Relaxed structures: MgTiAg4

In MgTiAg4, a fraction x of the Ti atoms was replaced by Hf. Every composition used one cell of 12 atoms with 2 of these sites, and the atoms and the lattice relaxed.

MgTiAg4 (Cmmm), relaxed in GAM (VASP):
{"group": "Cmmm", "cell": {"a": 4.873, "b": 9.367, "c": 4.883}, "sites": [["Ag", "4i", 0, 0.3364, 0], ["Ag", "4j", 0, 0.1652, 0.5], ["Mg", "2a", 0, 0, 0], ["Ti", "2c", 0, 0.5, 0.5]]}

MgTiAg4 (Cmmm), relaxed in HSE03 (our DFT code):
{"group": "Cmmm", "cell": {"a": 4.832, "b": 8.875, "c": 4.855}, "sites": [["Ag", "4i", 0, 0.3374, 0], ["Ag", "4j", 0, 0.1655, 0.5], ["Mg", "2a", 0, 0, 0], ["Ti", "2c", 0, 0.5, 0.5]]}

Mg2HfTiAg8 (Immm), relaxed in PBEsol (our DFT code):
{"group": "Immm", "cell": {"a": 4.83, "b": 8.762, "c": 9.713}, "sites": [["Ag", "4g", 0, 0.1642, 0], ["Ag", "4h", 0, 0.1689, 0.5], ["Ag", "8l", 0, 0.3356, 0.2537], ["Hf", "2d", 0, 0.5, 0], ["Mg", "4i", 0, 0, 0.2492], ["Ti", "2b", 0, 0.5, 0.5]]}

Mg2HfTiAg8 (Immm), relaxed in GAM (VASP):
{"group": "Immm", "cell": {"a": 4.917, "b": 9.378, "c": 9.863}, "sites": [["Ag", "4g", 0, 0.1645, 0], ["Ag", "4h", 0, 0.1682, 0.5], ["Ag", "8l", 0, 0.3349, 0.2531], ["Hf", "2d", 0, 0.5, 0], ["Mg", "4i", 0, 0, 0.2503], ["Ti", "2b", 0, 0.5, 0.5]]}

Mg2HfTiAg8 (Immm), relaxed in HSE06 (our DFT code):
{"group": "Immm", "cell": {"a": 4.877, "b": 8.907, "c": 9.819}, "sites": [["Ag", "4g", 0, 0.1637, 0], ["Ag", "4h", 0, 0.1686, 0.5], ["Ag", "8l", 0, 0.336, 0.2542], ["Hf", "2d", 0, 0.5, 0], ["Mg", "4i", 0, 0, 0.2495], ["Ti", "2b", 0, 0.5, 0.5]]}

Mg2HfTiAg8 (Immm), relaxed in HSE03 (our DFT code):
{"group": "Immm", "cell": {"a": 4.884, "b": 8.911, "c": 9.831}, "sites": [["Ag", "4g", 0, 0.1637, 0], ["Ag", "4h", 0, 0.1687, 0.5], ["Ag", "8l", 0, 0.336, 0.2541], ["Hf", "2d", 0, 0.5, 0], ["Mg", "4i", 0, 0, 0.2495], ["Ti", "2b", 0, 0.5, 0.5]]}

MgHfAg4 (Cmmm), relaxed in PBEsol (our DFT code):
{"group": "Cmmm", "cell": {"a": 4.876, "b": 8.802, "c": 4.904}, "sites": [["Ag", "4i", 0, 0.3339, 0], ["Ag", "4j", 0, 0.1668, 0.5], ["Hf", "2c", 0, 0.5, 0.5], ["Mg", "2a", 0, 0, 0]]}

MgHfAg4 (Cmmm), relaxed in HSE06 (our DFT code):
{"group": "Cmmm", "cell": {"a": 4.926, "b": 8.955, "c": 4.96}, "sites": [["Ag", "4i", 0, 0.3343, 0], ["Ag", "4j", 0, 0.1664, 0.5], ["Hf", "2c", 0, 0.5, 0.5], ["Mg", "2a", 0, 0, 0]]}

MgHfAg4 (Cmmm), relaxed in HSE03 (our DFT code):
{"group": "Cmmm", "cell": {"a": 4.933, "b": 8.958, "c": 4.966}, "sites": [["Ag", "4i", 0, 0.3343, 0], ["Ag", "4j", 0, 0.1664, 0.5], ["Hf", "2c", 0, 0.5, 0.5], ["Mg", "2a", 0, 0, 0]]}
